Relaxed structures: P4/mmm Ba2Nb5O9(001) on Fm-3m LiI(100)

1 cell of Ba2Nb5O9(001) on 1 of LiI(100), with [010] along [011]; the film is strained by +1.3% and +1.3% in the plane and −0.7% along its normal. The learned potential PET-MAD placed the film on the substrate, for up to three pairs of terminations. DFT then relaxed up to 6 Å on each side of the interface, with the rest of the substrate held and the rest of the film rigid, and the same atoms of each slab alone.

The interface (Ba2I7Li7Nb5O9), relaxed in r2SCAN+rVV10:
30
Lattice="4.2215 0 0 0 4.2215 0 0 0 44.8" pbc="T T F"
I 2.116 2.107 6.959
Li 0.005 0.001 7.225
Li 2.124 2.118 9.888
I 0.003 4.219 10.019
Li 0 0 12.938
I 2.111 2.111 12.938
I 0 0 15.922
Li 2.111 2.111 15.922
Li 0 0 18.908
I 2.111 2.111 18.908
Li 2.099 2.114 21.728
I 4.201 0.003 21.912
I 2.047 2.118 24.98
Li 0.427 0.017 26.304
O 2.022 0.003 27.758
Nb 2.1 2.114 27.846
O 4.201 2.111 27.765
Nb 2.085 0.002 29.83
Nb 4.184 2.114 29.831
O 4.19 0.003 29.864
Nb 2.076 2.113 31.827
O 2.074 0.003 31.952
O 4.187 2.114 31.955
Ba 4.188 0.004 33.799
O 2.074 2.111 33.95
Nb 2.078 2.113 35.916
O 4.186 2.114 35.928
O 2.08 4.221 35.928
Ba 4.198 0.003 37.712
O 2.067 2.107 37.874

The strained slab of P4/mmm Ba2Nb5O9(001) alone (Ba2Nb5O9), relaxed in r2SCAN+rVV10:
16
Lattice="4.2215 0 0 0 4.2215 0 0 0 24" pbc="T T F"
O 2.075 0.01 6.965
O 4.185 2.121 6.965
Nb 2.075 2.12 7.063
Nb 2.074 0.008 9.002
Nb 4.186 2.121 9.002
O 4.185 0.011 9.074
Nb 2.074 2.122 11.023
O 2.074 0.011 11.141
O 4.184 2.121 11.141
Ba 4.186 0.012 12.987
O 2.072 2.119 13.138
O 2.078 0.007 15.116
Nb 2.076 2.12 15.104
O 4.184 2.122 15.117
Ba 4.196 0.011 16.9
O 2.065 2.115 17.063

The interface (Ba2I7Li7Nb5O9), relaxed in r2SCAN+rVV10:
30
Lattice="4.2215 0 0 0 4.2215 0 0 0 44.8" pbc="T T F"
I 2.116 2.107 6.626
Li 0.005 0.001 6.892
Li 2.124 2.118 9.555
I 0.003 4.219 9.686
Li 0 0 12.605
I 2.111 2.111 12.605
I 0 0 15.59
Li 2.111 2.111 15.59
Li 0 0 18.575
I 2.111 2.111 18.575
I 0.002 0.003 21.576
Li 2.112 2.116 21.709
Li 0.001 0.047 24.381
I 2.111 2.123 24.729
O 4.218 2.023 28.01
Ba 2.115 4.162 28.092
Nb 0.002 2.044 29.932
O 2.11 2.043 29.93
O 0.002 4.146 29.928
O 4.221 2.034 31.908
Ba 2.111 4.148 32.057
O 2.108 2.033 33.898
O 4.22 4.144 33.899
Nb 0 2.035 34.023
O 2.111 4.144 35.962
Nb 2.107 2.033 36.059
Nb 0.002 4.136 36.059
Nb 0.006 2.042 37.981
O 2.107 2.034 38.101
O 4.218 4.146 38.103

The strained slab of P4/mmm Ba2Nb5O9(001) alone (Ba2Nb5O9), relaxed in r2SCAN+rVV10:
16
Lattice="4.2215 0 0 0 4.2215 0 0 0 24" pbc="T T F"
O 4.219 2.042 6.969
Ba 2.111 4.152 7.079
O 2.109 2.041 8.887
Nb 4.221 2.041 8.899
O 4.22 4.152 8.887
O 4.22 2.042 10.869
Ba 2.109 4.151 11.043
O 2.107 2.04 12.864
O 4.219 4.151 12.864
Nb 4.221 2.042 12.988
O 2.11 4.151 14.927
Nb 2.106 2.04 15.025
Nb 0.001 4.143 15.024
Nb 0.005 2.049 16.947
O 2.107 2.041 17.067
O 4.217 4.153 17.069
